Relaxed structures from a DFT study of these cases:
- Al on In's site with added H near the interface of amorphous Al2O3 on amorphous In3GaZn2O8
- Al on In's site near the interface of amorphous Al2O3 on amorphous In3GaZn2O8

They can include metastable forms and reference structures, such as a clean host or a free molecule. Learned potentials proposed many of the starting structures, and made any amorphous part.

A periodic cell (Al53Ga10HIn29O158Zn20, charge -1), relaxed in HSE06:
271
Lattice="11 0 0 0 11 0 0 0 26.1985" pbc="T T T"
O 7.543 9.463 0.236
O 0.337 10.062 0.199
In 8.257 3.521 0.379
O 5.54 7.188 0.618
In 2.589 3.746 0.654
Zn 6.928 0.223 0.789
Zn 3.6 0.333 0.758
O 9.245 5.161 1.042
Ga 5.749 5.301 1.046
O 5.993 3.19 1.125
In 3.466 7.461 1.093
O 1.31 7.706 1.129
In 9.385 9.083 1.076
O 3.876 5.218 1.415
In 0.105 5.999 1.415
Zn 0.063 2.397 1.61
O 9.188 2.257 1.704
O 3.27 9.67 1.744
O 3.299 2.023 1.914
Zn 1.331 9.71 1.954
O 1.056 3.959 2.272
O 5.871 0.121 2.42
O 9.471 7.48 2.397
O 0.869 0.784 2.587
O 8.868 10.484 2.584
Zn 8.474 5.71 2.747
In 5.37 2.118 2.762
O 6.532 5.666 2.756
O 3.903 7.258 3.149
Zn 4.134 5.161 3.43
Ga 10.331 0.069 3.523
Ga 2.358 1.533 3.487
Zn 8.883 2.692 3.543
O 0.575 6.479 3.602
O 0.259 9.425 3.646
In 4.253 9.43 3.585
O 7.165 1.951 3.95
O 9.443 4.474 4.047
Ga 10.207 7.713 4.109
O 4.747 3.489 4.164
O 6.13 8.929 4.206
In 7.263 10.695 4.167
O 3.539 0.34 4.291
In 0.651 4.416 4.319
Zn 2.314 7.077 4.306
O 10.025 1.459 4.629
In 6.437 6.897 4.602
O 2.675 5.241 4.846
O 1.769 2.561 4.902
O 8.543 7.131 4.991
O 2.918 8.691 5.225
Zn 1.161 9.473 5.426
In 6.3 2.879 5.616
O 8.826 10.167 5.607
O 6.861 4.99 5.691
O 10.831 8.068 5.888
O 6.364 0.507 6.005
Zn 4.336 0.507 6.054
In 8.964 4.937 6.097
In 3.081 3.883 6.279
O 0.121 4.862 6.29
O 5.132 6.906 6.25
In 9.14 1.038 6.519
Zn 1.146 1.577 6.552
O 4.506 2.395 6.62
O 8.08 2.934 6.779
In 8.898 8.387 6.837
O 1.104 10.644 6.912
Zn 0.355 6.565 7.104
In 3.872 8.252 7.104
Zn 5.839 5.452 7.319
O 10.568 2.13 7.442
O 4.334 10.272 7.584
O 9.32 6.382 7.668
O 2.116 2.781 7.796
O 1.757 7.752 7.873
O 7.158 8.73 7.892
In 6.439 10.754 8.014
O 4.15 4.686 8.097
Ga 0.907 9.451 8.277
O 8.361 0.555 8.449
In 3.999 2.491 8.726
O 10.161 9.09 8.809
In 7.753 2.779 8.889
O 6.802 4.81 8.928
O 5.949 1.695 8.968
In 0.313 2.981 9.137
O 4.346 7.985 9.155
Zn 8.61 5.595 9.33
O 9.398 3.828 9.771
Zn 2.239 7.482 9.831
In 6.546 8.085 9.751
O 1.832 9.595 9.873
In 3.988 9.991 9.914
O 3.356 0.954 9.963
In 4.762 5.222 10.062
O 10.919 1.2 10.23
O 6.114 10.099 10.176
In 9.215 0.118 10.291
O 1.712 3.786 10.415
Ga 10.092 8.063 10.396
O 8.463 7.189 10.49
Zn 1.587 0.432 10.635
O 0.471 6.92 10.654
O 4.544 3.254 10.751
O 7.929 1.718 10.942
Zn 5.887 1.562 10.954
O 5.957 6.592 11.033
O 3.144 6.293 11.055
Ga 2.895 2.894 11.603
O 9.719 9.51 11.576
In 1.312 5.363 11.888
In 9.092 3.039 12.006
O 3.778 9.429 12.053
O 2.096 1.369 12.275
Zn 7.624 6.594 12.324
O 10.764 4.01 12.516
In 4.433 7.286 12.482
O 5.438 1.045 12.736
O 7.899 4.673 12.74
O 2.765 4.144 12.914
Zn 5.556 10.151 12.903
O 6.143 8.331 13.072
O 10.033 1.418 13.274
H 5.184 5.818 13.3
Ga 9.783 9.018 13.391
Ga 0.848 1.482 13.586
In 2.395 9.45 13.613
O 0.508 8.424 13.732
O 8.456 7.765 13.764
O 0.798 5.721 14.019
Zn 4.073 4.806 14.065
O 3.098 7.524 14.058
Ga 5.93 1.937 14.225
Al 10.961 4.232 14.245
O 7.752 2.398 14.398
O 5.646 3.731 14.394
Al 7.411 4.187 14.353
O 1.379 10.989 14.532
Al 6.971 8.467 14.685
O 0.932 2.874 14.776
O 6.495 10.216 14.768
O 9.521 10.062 14.888
Al 0.776 7.145 14.956
In 9.221 1.127 15.238
O 9.524 4.444 15.28
O 7.284 5.615 15.448
O 3.072 9.406 15.728
O 5.311 1.469 15.939
O 4.035 5.794 15.896
O 10.214 7.286 15.889
Al 3.562 7.642 15.858
O 5.671 7.687 15.854
Al 8.96 6.023 16.013
Al 1.815 10.534 16.234
O 1.888 6.871 16.284
Al 9.74 8.99 16.286
Al 6.239 10.986 16.308
O 3.004 3.498 16.366
Al 5.739 5.864 16.399
Al 1.281 2.656 16.541
O 8.012 8.465 16.465
O 10.423 2.07 16.733
Al 2.421 5.174 16.688
O 7.887 0.414 16.804
O 2.069 1.125 16.877
Al 4.567 2.848 16.9
O 0.301 9.726 16.926
O 0.672 4.339 17.045
O 5.715 4.194 17.246
Al 9.808 3.671 17.274
O 5.517 9.828 17.411
Al 6.54 8.271 17.455
O 8.9 5.25 17.629
O 8.056 2.941 17.759
O 3.854 7.763 17.841
O 6.588 6.445 17.956
Al 7.262 4.488 18.094
O 2.6 10.276 18.25
Al 7.939 1.296 18.322
Al 4.085 9.414 18.325
O 4.238 2.015 18.416
O 2.559 5.317 18.453
Al 2.575 1.153 18.683
Al 0.836 9.649 18.653
O 1.45 2.589 18.78
Al 2.684 6.983 18.919
Al 1.092 4.4 19.036
O 6.497 0.657 19.15
O 10.219 3.54 19.127
O 1.322 8.04 19.169
O 6.842 8.575 19.217
O 10.137 9.129 19.247
O 9.323 0.947 19.366
O 0.054 5.801 19.447
O 0.757 0.226 19.548
Al 10.89 1.895 19.483
Al 7.202 6.845 19.68
Al 5.087 1.589 19.938
O 7.464 4.786 19.855
Al 9.431 5.079 19.875
Al 10.651 7.481 19.893
O 8.914 6.846 20.017
O 4.534 9.405 20.122
Al 6.385 10.041 20.244
Al 9.485 10.406 20.234
O 3.352 0.94 20.389
O 3.416 6.829 20.526
O 1.825 4.343 20.886
O 5.919 6.447 20.868
O 5.896 2.885 20.957
O 7.971 10.247 21.039
O 0.438 1.936 21.243
Al 6.127 4.688 21.299
Al 4.806 7.821 21.273
Al 0.94 0.224 21.427
O 5.569 0.416 21.36
Al 3.793 10.544 21.448
O 2.08 9.871 21.546
O 9.81 4.674 21.583
Al 2.923 5.536 21.611
O 0.124 7.483 21.612
O 10.402 10.437 21.721
O 6.146 8.84 21.953
Al 1.354 3.131 22.064
O 4.339 4.619 22.204
Al 6.49 1.733 22.281
Al 1.681 8.185 22.368
Al 0.076 5.788 22.471
O 3.601 8.278 22.577
Al 7.54 9.617 22.62
O 8.149 2.326 22.68
O 7.16 4.882 22.823
O 1.851 6.329 22.77
O 2.735 2.446 23.005
Al 8.815 4.143 22.954
O 0.598 4.066 23.31
O 3.97 10.949 23.267
O 0.992 0.443 23.423
O 8.95 8.927 23.445
Al 10.429 10.018 23.408
O 7.015 0.11 23.549
Al 4.121 3.43 23.502
O 5.564 2.412 23.676
O 9.774 5.916 23.718
O 0.722 8.829 23.849
Al 2.628 0.877 23.856
O 4.973 6.448 24.116
Al 8.519 1.517 24.236
Al 6.522 5.775 24.231
Al 4.104 7.913 24.205
Al 5.394 10.814 24.317
Al 9.21 7.405 24.383
O 9.808 0.332 24.547
O 9.327 3.383 24.589
O 7.519 7.136 24.822
O 5.344 9.114 24.802
Al 0.068 3.822 24.947
Al 0.516 0.592 25.334
O 3.994 3.395 25.291
O 2.782 8.049 25.345
O 2.337 0.607 25.532
O 7.445 1.797 25.633
Al 5.668 2.581 25.578
O 6.591 4.644 25.591
Al 0.979 8.411 25.611
O 5.174 0.761 25.81
O 0.431 2.305 25.844
O 10.219 7.785 25.771
Al 6.504 8.219 25.803
O 1.009 4.911 25.972

A periodic cell (Al53Ga10HIn29O158Zn20, net moment 1 μB), relaxed in HSE06:
271
Lattice="11 0 0 0 11 0 0 0 26.1985" pbc="T T T"
O 7.533 9.474 0.224
O 0.333 10.066 0.181
In 8.246 3.536 0.381
In 2.581 3.764 0.632
O 5.533 7.19 0.6
Zn 3.596 0.349 0.748
Zn 6.924 0.237 0.781
O 9.239 5.183 1.015
Ga 5.74 5.307 1.032
O 5.987 3.201 1.121
In 3.462 7.472 1.077
O 1.305 7.712 1.117
In 9.375 9.088 1.064
O 3.867 5.23 1.4
In 0.105 6.004 1.405
Zn 0.059 2.435 1.588
O 9.188 2.274 1.7
O 3.264 9.681 1.725
O 3.297 2.045 1.897
Zn 1.324 9.705 1.934
O 1.043 4.003 2.253
O 5.861 0.144 2.413
O 9.45 7.498 2.402
O 0.86 0.807 2.549
O 8.859 10.502 2.565
O 6.521 5.666 2.745
Zn 8.464 5.731 2.719
In 5.357 2.142 2.765
O 3.901 7.273 3.137
Zn 4.118 5.181 3.405
Ga 10.333 0.097 3.478
Ga 2.348 1.537 3.452
Zn 8.881 2.71 3.537
O 0.563 6.512 3.612
O 0.249 9.446 3.628
In 4.252 9.447 3.563
O 7.158 1.972 3.947
O 9.434 4.498 4.026
Ga 10.19 7.74 4.112
In 7.256 10.701 4.135
O 4.714 3.509 4.185
O 6.128 8.938 4.18
O 3.523 0.351 4.279
In 0.638 4.45 4.312
Zn 2.313 7.106 4.295
O 10.015 1.458 4.62
In 6.416 6.909 4.576
O 2.66 5.27 4.83
O 1.76 2.581 4.856
O 8.526 7.135 5.006
O 2.943 8.706 5.231
Zn 1.172 9.477 5.387
In 6.319 2.893 5.617
O 8.775 10.157 5.622
O 6.841 4.998 5.686
O 10.809 8.108 5.9
Zn 4.335 0.505 6.031
O 6.359 0.5 5.995
In 8.945 4.997 6.063
In 3.136 3.847 6.17
O 0.084 4.862 6.301
O 5.198 6.982 6.301
In 9.101 1.036 6.489
Zn 1.152 1.569 6.473
O 4.537 2.377 6.615
O 8.105 2.96 6.791
In 8.836 8.403 6.843
O 1.157 10.649 6.868
Zn 0.349 6.586 7.073
In 3.877 8.281 7.123
Zn 5.862 5.483 7.319
O 10.59 1.974 7.467
O 4.327 10.325 7.642
O 2.128 2.8 7.714
O 9.311 6.438 7.668
O 1.751 7.79 7.862
In 6.445 10.791 8.004
O 4.188 4.673 8.085
O 7.171 8.798 8.052
Ga 0.867 9.482 8.227
O 8.348 0.598 8.464
In 4.006 2.529 8.691
In 7.788 2.797 8.895
O 10.143 9.178 8.883
O 5.942 1.694 8.981
In 0.347 2.98 9.025
O 6.832 4.837 8.96
O 4.349 8.053 9.225
Zn 8.635 5.646 9.307
O 9.492 3.9 9.77
Zn 2.245 7.56 9.787
O 1.796 9.699 9.819
In 6.503 8.128 9.898
In 3.92 10.129 9.855
O 3.247 1.123 10.044
In 4.838 5.205 10.025
In 9.22 0.114 10.285
O 10.823 1.377 10.417
O 1.736 3.682 10.363
Ga 10.098 8.097 10.433
O 6.008 10.13 10.418
O 8.459 7.198 10.55
O 0.498 6.95 10.627
Zn 1.464 0.448 10.68
O 4.629 3.279 10.796
O 7.993 1.812 10.948
Zn 5.989 1.702 10.973
O 3.153 6.278 10.955
O 5.937 6.509 11.225
Ga 2.944 2.744 11.522
In 1.377 5.291 11.658
O 9.77 9.511 11.667
In 9.363 3.1 11.876
O 3.595 9.46 11.978
O 2.074 1.308 12.34
Zn 7.733 6.47 12.317
In 4.297 7.402 12.31
Zn 5.494 10.249 12.552
O 5.438 1.134 12.727
O 10.826 4.359 12.687
O 2.805 4.143 12.751
O 8.031 4.6 12.795
O 5.938 8.44 12.967
H 5.377 3.988 13.067
O 10.033 1.577 13.367
Ga 9.766 8.937 13.464
In 2.332 9.374 13.619
Ga 0.852 1.39 13.663
O 0.477 8.184 13.747
O 8.302 7.8 13.766
O 5.376 3.81 14.016
O 3.178 7.462 14.017
Ga 5.936 2.006 14.217
Al 0.114 4.181 14.409
Al 7.987 4.219 14.503
Zn 3.438 4.379 14.47
Al 6.78 8.54 14.483
O 7.666 2.47 14.605
O 1.279 10.86 14.572
O 1.046 2.77 14.832
O 1.27 5.426 14.796
O 6.551 10.261 14.753
O 9.523 10.006 14.957
Al 0.799 7.082 15.116
In 9.196 1.113 15.287
O 9.587 4.257 15.313
O 7.342 5.587 15.476
O 3.158 9.429 15.647
Al 3.614 7.67 15.85
O 5.758 7.697 15.791
O 5.289 1.535 15.911
O 4.019 5.83 15.852
O 10.232 7.265 15.932
Al 6.229 0.023 16.276
O 3.02 3.556 16.297
Al 5.727 5.833 16.342
Al 1.89 10.501 16.265
Al 8.697 6.467 16.377
O 1.941 7.118 16.447
Al 9.82 8.994 16.384
Al 1.259 2.601 16.643
Al 2.221 5.271 16.596
O 7.88 0.386 16.827
O 10.432 2.028 16.782
O 8.191 8.228 16.763
O 2.157 1.113 16.86
Al 4.524 2.84 16.955
O 0.365 9.721 16.957
O 0.63 4.306 17.085
Al 9.8 3.683 17.247
O 5.714 4.163 17.153
O 5.546 9.837 17.372
Al 6.517 8.261 17.468
O 8.885 5.249 17.661
O 8.047 2.924 17.756
O 3.985 7.768 17.836
O 6.582 6.411 17.907
Al 7.237 4.457 18.084
O 2.643 10.241 18.209
Al 7.93 1.282 18.345
Al 4.146 9.418 18.348
O 2.526 5.328 18.366
O 4.222 2.023 18.453
Al 2.562 1.113 18.716
O 1.452 2.579 18.709
Al 0.883 9.634 18.683
Al 2.722 6.987 18.844
Al 1.093 4.405 19.03
O 10.208 3.529 19.122
O 6.481 0.644 19.156
O 1.359 8.03 19.193
O 6.779 8.544 19.229
O 10.167 9.13 19.238
O 9.331 0.916 19.36
O 0.046 5.801 19.43
O 0.822 0.244 19.512
Al 10.881 1.889 19.454
Al 7.185 6.819 19.684
O 7.43 4.782 19.836
Al 9.421 5.075 19.849
Al 10.657 7.474 19.891
Al 5.084 1.574 19.97
O 8.903 6.848 19.976
O 4.526 9.41 20.13
Al 9.474 10.381 20.236
Al 6.37 10.019 20.28
O 3.347 0.92 20.401
O 3.442 6.805 20.467
O 1.84 4.322 20.833
O 5.919 6.434 20.877
O 5.899 2.87 20.964
O 7.967 10.22 21.038
O 0.448 1.943 21.203
Al 6.109 4.674 21.309
Al 4.802 7.803 21.263
Al 0.949 0.236 21.43
O 5.564 0.404 21.371
O 2.064 9.861 21.524
Al 3.781 10.519 21.47
O 9.79 4.689 21.563
Al 2.922 5.533 21.561
O 0.089 7.493 21.611
O 10.408 10.446 21.703
O 6.138 8.835 21.944
Al 1.355 3.136 22.041
O 4.331 4.616 22.178
Al 6.495 1.717 22.301
Al 1.663 8.186 22.35
Al 0.056 5.795 22.457
O 3.591 8.277 22.551
Al 7.527 9.612 22.633
O 8.153 2.326 22.673
O 1.841 6.326 22.709
O 7.151 4.878 22.817
Al 8.807 4.149 22.941
O 2.733 2.461 22.99
O 0.586 4.074 23.277
O 3.955 10.948 23.27
O 0.998 0.457 23.394
O 8.948 8.933 23.441
Al 10.424 10.024 23.395
O 6.994 0.109 23.537
Al 4.119 3.441 23.493
O 5.558 2.42 23.671
O 9.764 5.914 23.711
O 0.717 8.834 23.833
Al 2.626 0.898 23.851
O 4.963 6.447 24.084
Al 8.55 1.561 24.243
Al 6.514 5.78 24.221
Al 4.096 7.913 24.186
Al 5.384 10.817 24.319
Al 9.203 7.407 24.378
O 9.815 0.345 24.53
O 9.325 3.387 24.575
O 7.509 7.144 24.806
O 5.335 9.114 24.787
Al 0.066 3.837 24.924
Al 0.512 0.602 25.33
O 3.989 3.405 25.279
O 2.772 8.046 25.324
O 2.329 0.623 25.523
O 7.447 1.81 25.624
Al 5.665 2.593 25.57
O 6.581 4.646 25.578
Al 0.973 8.415 25.597
O 5.171 0.771 25.804
O 0.425 2.321 25.824
O 10.214 7.789 25.762
Al 6.497 8.227 25.794
O 1.007 4.927 25.943

A periodic cell (Al52Ga10In30O158Zn20), relaxed in r2SCAN:
270
Lattice="11 0 0 0 11 0 0 0 26.1985" pbc="T T T"
O 7.525 9.459 0.248
O 0.327 10.049 0.21
In 8.252 3.502 0.391
O 5.545 7.14 0.649
In 2.546 3.728 0.662
Zn 6.921 0.219 0.826
Zn 3.594 0.319 0.78
Ga 5.731 5.249 1.069
O 9.188 5.173 1.062
In 3.459 7.432 1.108
In 9.38 9.085 1.085
O 5.963 3.183 1.166
O 1.301 7.706 1.165
O 3.849 5.199 1.431
In 0.063 6.011 1.442
Zn 0.046 2.401 1.632
O 9.179 2.222 1.715
O 3.27 9.653 1.747
O 3.293 2.013 1.935
Zn 1.334 9.686 1.954
O 1.033 3.951 2.294
O 5.833 0.087 2.446
O 9.42 7.479 2.429
O 0.866 0.764 2.554
O 8.838 10.504 2.563
In 5.332 2.107 2.809
O 6.488 5.599 2.812
Zn 8.429 5.714 2.772
O 3.903 7.249 3.175
Zn 4.133 5.168 3.427
Ga 10.323 0.065 3.484
Ga 2.329 1.505 3.484
Zn 8.87 2.704 3.541
O 0.537 6.487 3.638
O 0.233 9.411 3.626
In 4.269 9.422 3.587
O 7.161 1.942 3.937
O 9.438 4.474 4.051
Ga 10.163 7.719 4.14
O 4.711 3.5 4.242
O 6.132 8.877 4.236
In 7.252 10.659 4.153
O 3.51 0.322 4.307
In 0.646 4.413 4.343
Zn 2.284 7.086 4.29
O 10.066 1.473 4.586
In 6.389 6.838 4.654
O 2.655 5.257 4.816
O 1.784 2.551 4.908
O 8.516 7.079 5.022
O 2.918 8.664 5.258
Zn 1.162 9.451 5.369
In 6.357 2.84 5.646
O 8.827 10.108 5.557
O 6.855 4.953 5.797
O 10.802 8.087 5.922
O 6.322 0.44 5.97
Zn 4.311 0.476 6.061
In 8.976 4.934 6.106
In 3.196 3.835 6.152
O 0.139 4.822 6.353
O 5.186 6.882 6.376
In 9.268 0.97 6.459
Zn 1.218 1.598 6.566
O 4.574 2.347 6.65
O 8.203 2.873 6.702
O 1.03 10.667 6.813
In 8.798 8.353 6.852
Zn 0.343 6.569 7.105
In 3.853 8.21 7.143
Zn 5.95 5.451 7.492
O 10.647 1.995 7.559
O 4.277 10.257 7.603
O 9.349 6.393 7.673
O 2.211 2.803 7.786
O 1.679 7.803 7.944
O 4.147 4.74 7.962
O 7.108 8.665 8.015
In 6.458 10.678 7.965
Ga 0.82 9.515 8.19
O 8.415 0.464 8.322
In 4.162 2.56 8.734
In 7.938 2.646 8.808
O 6.051 1.658 8.942
O 10.101 9.194 8.882
O 6.965 4.621 9.012
In 0.48 3.117 9.07
O 4.29 7.96 9.225
Zn 8.727 5.554 9.338
O 9.552 3.808 9.696
In 3.8 5.505 9.837
O 1.723 9.807 9.811
In 3.907 10.055 9.824
O 3.409 1.081 9.984
Zn 1.789 7.822 9.985
In 6.451 8.047 10.009
In 9.463 0.011 10.091
O 6.017 10.162 10.15
O 1.949 4.102 10.304
O 10.953 1.419 10.385
O 8.271 7.132 10.352
Ga 9.822 8.033 10.428
O 4.607 3.584 10.629
O 0.19 6.875 10.608
Zn 1.655 0.645 10.665
Zn 6.17 1.125 10.841
O 8.107 1.491 10.798
O 5.508 6.258 10.905
Zn 6.416 4.536 11.031
O 2.77 6.731 11.182
Ga 3.07 3.072 11.606
O 9.707 9.471 11.624
In 9.327 2.831 11.789
In 1.215 5.509 11.939
O 3.689 9.534 11.997
O 2.187 1.608 12.292
O 7.743 4.168 12.317
In 4.428 7.393 12.323
O 10.898 3.962 12.378
O 6.217 8.467 12.5
O 5.402 1.168 12.585
O 2.943 4.455 12.794
Zn 5.444 10.258 12.798
O 10.078 1.429 13.291
Ga 9.874 8.917 13.409
Ga 0.897 1.519 13.574
In 2.453 9.435 13.663
O 0.624 8.384 13.773
O 8.788 7.477 13.887
Ga 5.895 2.03 14.112
O 5.614 3.858 14.068
Al 7.485 4.219 14.101
Al 10.891 4.232 14.106
O 0.779 5.716 14.061
O 3.423 7.541 14.053
Zn 3.832 4.516 14.411
O 1.418 0.032 14.517
O 7.674 2.417 14.466
In 7.021 8.344 14.48
O 6.291 10.321 14.617
O 0.942 2.961 14.714
O 9.293 4.599 14.698
O 9.483 10.007 14.869
Al 0.718 7.126 15.039
In 9.136 1.101 15.187
O 7.136 5.729 15.172
Al 8.891 6.125 15.623
O 3.031 9.398 15.742
O 5.217 1.537 15.833
O 4.033 5.778 15.932
Al 3.628 7.655 15.897
O 5.574 7.7 15.946
O 10.248 7.286 16.007
Al 6.128 0.025 16.211
Al 1.803 10.57 16.25
O 3.015 3.536 16.255
O 1.933 6.894 16.252
Al 9.732 8.988 16.342
Al 5.757 5.861 16.352
Al 1.202 2.685 16.468
O 10.361 2.146 16.627
O 8.039 8.5 16.597
Al 2.378 5.201 16.714
O 7.781 0.426 16.752
O 2.014 1.186 16.88
Al 4.556 2.849 16.893
O 0.282 9.781 16.939
O 0.653 4.344 17.039
O 5.752 4.167 17.132
O 8.818 5.163 17.235
Al 9.742 3.632 17.39
O 5.475 9.874 17.381
Al 6.521 8.302 17.466
O 8.034 2.903 17.856
O 6.597 6.417 17.925
O 3.838 7.786 17.883
Al 7.279 4.499 18.02
O 2.583 10.312 18.23
Al 7.886 1.24 18.317
Al 4.073 9.446 18.346
O 4.212 2.046 18.412
O 2.538 5.322 18.469
Al 2.534 1.18 18.703
Al 0.822 9.662 18.668
O 1.409 2.606 18.84
Al 2.684 6.993 18.952
Al 1.078 4.406 19.08
O 6.457 0.624 19.171
O 10.171 3.543 19.174
O 1.308 8.041 19.164
O 6.785 8.564 19.234
O 9.306 0.911 19.345
O 10.127 9.127 19.258
O 0.002 5.788 19.44
Al 10.858 1.889 19.548
O 0.754 0.236 19.581
Al 7.186 6.827 19.657
O 7.497 4.802 19.804
Al 5.07 1.591 19.942
Al 10.637 7.477 19.897
Al 9.407 5.076 19.993
O 8.896 6.85 20.041
O 4.508 9.415 20.145
Al 6.358 10.031 20.276
Al 9.458 10.387 20.255
O 3.347 0.949 20.39
O 3.393 6.823 20.557
O 5.897 2.892 20.944
O 1.79 4.357 20.917
O 5.901 6.43 20.852
O 7.948 10.234 21.065
O 0.391 1.934 21.296
Al 6.104 4.686 21.303
Al 4.793 7.812 21.289
O 5.552 0.422 21.393
Al 0.914 0.218 21.474
Al 3.776 10.553 21.474
O 0.134 7.454 21.616
O 2.065 9.873 21.562
O 9.81 4.644 21.653
Al 2.909 5.534 21.651
O 10.378 10.419 21.746
O 6.13 8.823 21.976
Al 1.339 3.125 22.096
O 4.327 4.603 22.208
Al 6.464 1.746 22.285
Al 1.677 8.181 22.391
Al 0.087 5.781 22.537
O 3.592 8.278 22.596
Al 7.529 9.587 22.649
O 8.132 2.294 22.706
O 7.149 4.868 22.821
O 1.857 6.329 22.826
O 2.729 2.424 23.007
Al 8.786 4.093 22.995
O 3.96 10.934 23.299
O 0.618 4.068 23.353
Al 10.413 9.996 23.438
O 0.979 0.431 23.45
Al 4.102 3.423 23.52
O 8.939 8.898 23.474
O 7.018 0.08 23.599
O 5.553 2.414 23.687
O 9.785 5.906 23.771
Al 2.62 0.868 23.889
O 0.709 8.81 23.868
O 4.95 6.415 24.118
Al 6.503 5.747 24.244
Al 4.09 7.888 24.221
Al 8.45 1.423 24.252
Al 9.192 7.382 24.426
Al 5.381 10.786 24.359
O 9.79 0.305 24.581
O 9.31 3.379 24.618
O 5.329 9.082 24.834
O 7.5 7.102 24.853
Al 0.04 3.838 24.977
O 3.966 3.381 25.307
Al 0.498 0.593 25.367
O 2.767 8.027 25.361
O 2.322 0.607 25.567
Al 5.652 2.587 25.6
O 6.554 4.581 25.58
Al 0.973 8.391 25.63
O 7.421 1.773 25.668
O 5.156 0.756 25.835
O 10.213 7.757 25.809
Al 6.495 8.194 25.841
O 0.431 2.317 25.869
O 0.975 4.939 25.998
